Relaxed surfaces of CrBO3 (R-3c)

Miller indices refer to the conventional cell with roughly a = 4.6 Å, c = 14.2 Å. A slab's termination, or an adsorbate's site, needn't be the most stable one. Unless it was free, the lattice is the bulk crystal's, which may come from another functional.

A (10-14) slab (6 B, 6 Cr and 18 O atoms, net moment 18 μB), relaxed in RPBE:
30
Lattice="4.6451 0 0 0 7.2548 0 0 0 21.3194" pbc="T T F"
O 0.778 2.853 7.188
O 3.867 6.48 7.188
O 1.366 0.157 7.824
O 3.279 3.784 7.824
B 4.598 0.128 7.903
B 0.047 3.756 7.903
Cr 2.255 1.99 8.035
Cr 2.39 5.617 8.035
O 3.951 1.041 8.769
O 0.694 4.668 8.769
O 1.632 2.221 9.87
O 3.013 5.849 9.87
Cr 0 1.307 10.66
B 2.341 3.12 10.66
O 3.719 3.12 10.66
Cr 0 4.934 10.66
O 0.926 6.748 10.66
B 2.304 6.748 10.66
O 3.013 0.392 11.449
O 1.632 4.019 11.449
O 0.694 1.572 12.551
O 3.951 5.2 12.551
Cr 2.39 0.623 13.285
Cr 2.255 4.251 13.285
B 0.047 2.485 13.417
B 4.598 6.112 13.417
O 3.279 2.456 13.495
O 1.366 6.084 13.495
O 0.778 3.388 14.132
O 3.867 7.015 14.132

A (10-14) slab with H2O added as an adsorbate (12 B, 12 Cr, 2 H and 37 O atoms, net moment 36 μB), relaxed in RPBE with the first 36 atoms held:
63
Lattice="4.6451 7.2548 0 -4.6451 7.2548 0 0 0 21.3194" pbc="T T F"
O 0.778 2.853 5.938
O -0.778 6.48 5.938
O 3.867 6.48 5.938
O 0.778 10.107 5.938
O -1.366 3.784 6.574
O -3.279 7.412 6.574
O 1.366 7.412 6.574
O -1.366 11.039 6.574
B -0.047 0.128 6.653
B 0.047 3.756 6.653
B -0.047 7.383 6.653
B 0.047 11.01 6.653
Cr -2.255 5.617 6.785
Cr 2.39 5.617 6.785
Cr -2.39 9.244 6.785
Cr 2.255 9.244 6.785
O 0.694 4.668 7.519
O -0.694 8.296 7.519
O 3.951 8.296 7.519
O 0.694 11.923 7.519
O -1.632 5.849 8.62
O 3.013 5.849 8.62
O -3.013 9.476 8.62
O 1.632 9.476 8.62
Cr 0 1.307 9.41
O -0.926 3.12 9.41
Cr 0 4.934 9.41
O -3.719 6.748 9.41
B -2.341 6.748 9.41
O 0.926 6.748 9.41
B 2.304 6.748 9.41
Cr 0 8.561 9.41
B -2.304 10.375 9.41
O -0.926 10.375 9.41
B 2.341 10.375 9.41
Cr 0 12.189 9.41
O 1.63 4.016 10.204
O -1.632 7.648 10.198
O 3.016 7.643 10.199
O 1.633 11.267 10.209
O 0.711 1.572 11.299
O -0.683 5.222 11.29
O 0.684 8.815 11.298
O -0.7 12.454 11.314
Cr 2.268 4.252 12.029
Cr -2.262 7.886 12.023
Cr 2.387 7.884 12.026
Cr -2.366 4.257 12.126
B -0.034 6.136 12.137
O -1.359 2.43 12.213
B 0.047 2.464 12.161
O -3.288 6.11 12.248
O 1.373 6.088 12.243
O -1.379 9.711 12.229
B 0.042 9.739 12.157
B -0.052 13.377 12.173
O 0.762 3.366 12.912
O -0.765 7.023 12.891
O 3.857 7.025 12.887
O 0.751 10.627 12.891
H -0.634 4.122 13.933
O -1.529 4.546 14.033
H -1.346 5.511 14.093

A (10-14) slab with NH3 added as an adsorbate (12 B, 12 Cr, 3 H, 1 N and 36 O atoms, net moment 36 μB), relaxed in RPBE with the first 36 atoms held:
64
Lattice="4.6451 7.2548 0 -4.6451 7.2548 0 0 0 21.3194" pbc="T T F"
O 0.778 2.853 5.938
O -0.778 6.48 5.938
O 3.867 6.48 5.938
O 0.778 10.107 5.938
O -1.366 3.784 6.574
O -3.279 7.412 6.574
O 1.366 7.412 6.574
O -1.366 11.039 6.574
B -0.047 0.128 6.653
B 0.047 3.756 6.653
B -0.047 7.383 6.653
B 0.047 11.01 6.653
Cr -2.255 5.617 6.785
Cr 2.39 5.617 6.785
Cr -2.39 9.244 6.785
Cr 2.255 9.244 6.785
O 0.694 4.668 7.519
O -0.694 8.296 7.519
O 3.951 8.296 7.519
O 0.694 11.923 7.519
O -1.632 5.849 8.62
O 3.013 5.849 8.62
O -3.013 9.476 8.62
O 1.632 9.476 8.62
Cr 0 1.307 9.41
O -0.926 3.12 9.41
Cr 0 4.934 9.41
O -3.719 6.748 9.41
B -2.341 6.748 9.41
O 0.926 6.748 9.41
B 2.304 6.748 9.41
Cr 0 8.561 9.41
B -2.304 10.375 9.41
O -0.926 10.375 9.41
B 2.341 10.375 9.41
Cr 0 12.189 9.41
O 1.629 4.019 10.196
O -1.636 7.644 10.204
O 3.015 7.645 10.202
O 1.629 11.269 10.2
O 0.684 1.586 11.312
O -0.694 5.198 11.296
O 0.697 8.828 11.317
O -0.705 12.449 11.294
Cr -2.387 4.254 12.024
Cr 2.258 4.261 12.016
Cr 2.38 7.878 12.026
Cr -2.284 7.89 12.144
B 0.038 2.508 12.154
O -3.293 6.054 12.233
B -0.045 6.107 12.162
O 1.374 6.084 12.223
B 0.054 9.752 12.175
B -0.055 13.346 12.166
O -1.372 2.459 12.255
O -1.355 9.744 12.253
O 0.76 3.418 12.883
O -0.751 6.983 12.921
O 3.856 6.98 12.908
O 0.792 10.647 12.9
N -2.955 8.145 14.134
H -3.879 7.703 14.208
H -3.037 9.133 14.382
H -2.291 7.679 14.753
